Relaxed structures: I41/amd Sn(101) on P21/m TaS3(10-1)

5 cells of Sn(101) on 2 of TaS3(10-1), with [10-1] along [010]; the film is strained by +2.4% and +0.7% in the plane and −1.1% along its normal. The learned potential PET-MAD placed the film on the substrate, for up to three pairs of terminations. DFT then relaxed up to 6 Å on each side of the interface, with the rest of the substrate held and the rest of the film rigid, and the same atoms of each slab alone.

The interface (S72Sn50Ta24), relaxed in r2SCAN+rVV10:
146
Lattice="-6.6955 0 0 -3.3477 -14.9459 0 0 0 43.2" pbc="T T F"
S -5.859 -5.228 6.692
S -2.512 -5.228 6.692
S -7.536 -14.736 7.408
S -4.188 -14.736 7.408
S -7.53 -11.921 7.437
S -4.182 -11.921 7.437
S -4.186 -2.62 7.518
S -0.838 -2.62 7.518
S -7.536 -9.833 7.707
S -4.188 -9.833 7.707
S -5.86 -6.788 8.053
S -2.512 -6.788 8.053
Ta -7.534 -4.973 8.557
Ta -4.186 -4.973 8.557
Ta -5.86 -1.102 8.634
Ta -2.513 -1.102 8.634
Ta -5.859 -11.06 9.124
Ta -2.511 -11.06 9.124
S -9.205 -13.534 9.822
S -5.857 -13.534 9.822
S -5.859 -3.703 9.874
S -2.511 -3.703 9.874
S -5.859 -8.752 10.248
S -2.512 -8.752 10.248
S -4.186 -1.058 10.518
S -0.838 -1.058 10.518
S -7.533 -6.124 10.881
S -4.185 -6.124 10.881
S -7.533 -11.216 10.954
S -4.185 -11.216 10.954
Ta -7.532 -13.691 11.651
Ta -4.185 -13.691 11.651
Ta -7.532 -8.725 12.126
Ta -4.185 -8.725 12.126
Ta -5.859 -4.855 12.197
Ta -2.511 -4.855 12.197
S -4.185 -3.034 12.675
S -0.837 -3.034 12.675
S -9.206 -14.909 13.066
S -5.859 -14.909 13.066
S -9.206 -12.822 13.324
S -5.859 -12.822 13.324
S -5.859 -7.202 13.254
S -2.511 -7.202 13.254
S -5.859 -10.035 13.37
S -2.511 -10.035 13.37
S -7.532 -4.583 14.048
S -4.185 -4.583 14.048
S -5.859 -1.955 15.674
S -2.511 -1.955 15.674
S -7.532 -11.449 16.353
S -4.185 -11.449 16.353
S -7.532 -8.662 16.398
S -4.185 -8.662 16.398
S -7.532 -14.282 16.469
S -4.185 -14.282 16.469
S -7.532 -6.576 16.657
S -4.185 -6.576 16.657
S -5.859 -3.504 17.047
S -2.511 -3.504 17.047
Ta -4.185 -1.683 17.526
Ta -0.837 -1.683 17.526
Ta -9.206 -12.76 17.596
Ta -5.859 -12.76 17.596
Ta -5.859 -7.793 18.071
Ta -2.511 -7.793 18.071
S -5.857 -10.271 18.77
S -2.51 -10.272 18.773
S -5.859 -0.4 18.834
S -2.512 -0.404 18.835
S -5.862 -5.476 19.214
S -2.514 -5.481 19.221
S -7.531 -12.736 19.481
S -4.186 -12.738 19.485
S -4.194 -2.848 19.838
S -0.839 -2.844 19.839
S -7.532 -7.948 19.925
S -4.186 -7.948 19.926
Ta -7.528 -10.431 20.606
Ta -4.186 -10.431 20.608
Ta -7.525 -5.428 21.071
Ta -4.199 -5.427 21.069
Ta -2.523 -1.561 21.134
Ta -5.86 -1.548 21.137
S -7.535 -14.657 21.613
S -4.196 -14.666 21.63
S -9.205 -11.667 22.035
S -5.857 -11.657 22.042
S -5.859 -3.887 22.222
S -2.519 -3.905 22.21
S -5.859 -9.567 22.297
S -2.509 -9.583 22.299
S -2.514 -6.763 22.395
S -5.864 -6.734 22.411
S -4.19 -1.267 23.009
S -0.848 -1.321 22.974
Sn -2.392 -6.571 25.155
Sn -5.804 -3.584 25.291
Sn -9.151 -12.528 25.401
Sn -6.149 -6.563 25.367
Sn -5.78 -9.556 25.46
Sn -6.187 -12.544 25.586
Sn -2.84 -9.525 25.642
Sn -2.851 -3.612 25.575
Sn -2.415 -0.6 25.648
Sn -6.168 -0.561 25.795
Sn -4.229 -12.551 27.911
Sn -7.57 -9.512 27.937
Sn -4.204 -6.587 27.874
Sn -0.861 -3.612 27.901
Sn -4.217 -0.607 28.015
Sn -7.813 -12.525 28.354
Sn -4.491 -9.551 28.436
Sn -7.872 -6.56 28.44
Sn -4.49 -3.617 28.383
Sn -1.147 -0.621 28.527
Sn -5.719 -12.546 30.609
Sn -2.372 -9.556 30.609
Sn -5.719 -6.567 30.609
Sn -2.372 -3.578 30.609
Sn -5.719 -0.589 30.609
Sn -9.436 -12.547 31.244
Sn -6.088 -9.557 31.244
Sn -2.741 -6.568 31.244
Sn -6.088 -3.579 31.244
Sn -2.741 -0.59 31.244
Sn -7.347 -12.549 33.545
Sn -4 -9.559 33.545
Sn -7.347 -6.57 33.545
Sn -4 -3.581 33.545
Sn -0.652 -0.592 33.545
Sn -4.279 -12.548 33.928
Sn -7.627 -9.559 33.928
Sn -4.279 -6.57 33.928
Sn -0.931 -3.58 33.928
Sn -4.279 -0.591 33.928
Sn -8.964 -12.543 36.219
Sn -5.617 -9.554 36.219
Sn -2.269 -6.565 36.219
Sn -5.617 -3.576 36.219
Sn -2.269 -0.587 36.219
Sn -5.99 -12.542 36.487
Sn -2.642 -9.553 36.487
Sn -5.99 -6.564 36.487
Sn -2.642 -3.575 36.487
Sn -5.99 -0.586 36.487

The strained slab of I41/amd Sn(101) alone (Sn50), relaxed in r2SCAN+rVV10:
50
Lattice="-6.6955 0 0 -3.3477 -14.9459 0 0 0 25.6" pbc="T T F"
Sn -9.18 -12.569 7.35
Sn -5.832 -3.601 7.35
Sn -5.832 -9.579 7.35
Sn -2.484 -6.59 7.35
Sn -2.485 -0.612 7.35
Sn -6.234 -12.562 7.526
Sn -2.886 -9.573 7.526
Sn -6.234 -6.583 7.527
Sn -2.886 -3.594 7.526
Sn -6.234 -0.605 7.526
Sn -4.258 -12.564 9.807
Sn -7.605 -9.575 9.807
Sn -4.257 -6.586 9.808
Sn -0.909 -3.596 9.807
Sn -4.258 -0.607 9.808
Sn -7.867 -12.565 10.275
Sn -4.519 -9.576 10.276
Sn -7.867 -6.586 10.276
Sn -4.519 -3.597 10.275
Sn -1.172 -0.608 10.276
Sn -5.769 -12.568 12.476
Sn -2.421 -9.578 12.476
Sn -5.769 -6.589 12.476
Sn -2.422 -3.6 12.476
Sn -5.769 -0.611 12.476
Sn -9.486 -12.568 13.11
Sn -6.138 -9.579 13.11
Sn -2.791 -6.59 13.11
Sn -6.138 -3.601 13.11
Sn -2.791 -0.612 13.11
Sn -7.397 -12.571 15.412
Sn -4.05 -9.581 15.412
Sn -7.397 -6.592 15.412
Sn -4.05 -3.603 15.412
Sn -0.702 -0.614 15.412
Sn -4.329 -12.57 15.795
Sn -7.677 -9.581 15.795
Sn -4.329 -6.591 15.795
Sn -0.981 -3.602 15.795
Sn -4.329 -0.613 15.795
Sn -9.014 -12.565 18.085
Sn -5.667 -9.576 18.085
Sn -2.319 -6.587 18.085
Sn -5.667 -3.598 18.085
Sn -2.319 -0.609 18.085
Sn -6.04 -12.564 18.353
Sn -2.692 -9.575 18.353
Sn -6.04 -6.586 18.353
Sn -2.692 -3.597 18.353
Sn -6.04 -0.608 18.353
